Crystal record: Ti5Ga11 (P4mm)

The starting structure is a guess, made by putting other elements into another crystal's structure, and relaxing or resizing it with learned potentials.

How was it computed?
Structure relaxed by r2SCAN in our DFT code. Relaxed separately: PBEsol (our DFT code), the machine-learned potential MACE-MPA-0 and the hybrid HSE06 (our DFT code).

Computing times, on virtual CPUs of a shared AMD EPYC server
Method | k-points | One run
r2SCAN (our DFT code) | 8×8×2 | 2.3 min on 1 CPU
r2SCAN (VASP) | 8×8×2 | not given
PBEsol (our DFT code) | 8×8×2 | 92 s on 1 CPU
r2SCAN+D3(BJ) (our DFT code) | 8×8×2 | 90 s on 1 CPU
MS-PBEl (VASP) | 8×8×2 | not given
HSE06 (our DFT code) | 8×8×2 | 2.1 min on 8 CPUs
MACE-MPA-0 | n/a | under 1 s on 1 CPU
One run is the wall time to compute the 16-atom cell from scratch, at fixed geometry with those k-points, plus any analysis of its bands, orbitals and charges, which differs between methods.

HSE06 tends to make a metal's bands too wide and its moments too large, so a GGA is often nearer to measurement. The density of states is a broadened average over interpolated bands, and can be 20% or more from the value at the Fermi level itself.

Where are the atoms?
{"space_group": "P4mm (No. 99)", "abc_angstrom": [3.862, 3.862, 16.517], "angles": [90, 90, 90], "sites": [["Ti", "1a", 0, 0, 0], ["Ti", "1a", 0, 0, 0.2401], ["Ti", "1a", 0, 0, 0.4808], ["Ti", "1b", 0.5, 0.5, 0.4949], ["Ti", "1b", 0.5, 0.5, 0.7334], ["Ga", "1a", 0, 0, 0.7345], ["Ga", "1b", 0.5, 0.5, 0.2426], ["Ga", "1b", 0.5, 0.5, 0.9918], ["Ga", "2c", 0, 0.5, 0.1182], ["Ga", "2c", 0, 0.5, 0.3678], ["Ga", "2c", 0, 0.5, 0.6092], ["Ga", "2c", 0, 0.5, 0.8645]]}

What does the calculation predict?
Property | r2SCAN | PBEsol | MACE-MPA-0 | HSE06
Formation energy (eV/atom) | −0.430 | −0.455 | −0.388 | −0.440
Bulk modulus (GPa) | n/a | 115 | 106 | n/a
Density of states within 0.4 eV of E_F (states/eV per atom) | 0.36 | 0.41 | n/a | 0.27
Shear modulus (GPa) | n/a | 74 | 56 | n/a

What is known of its stability?
At 0 K, PBEsol finds no imaginary vibration at the zone centre.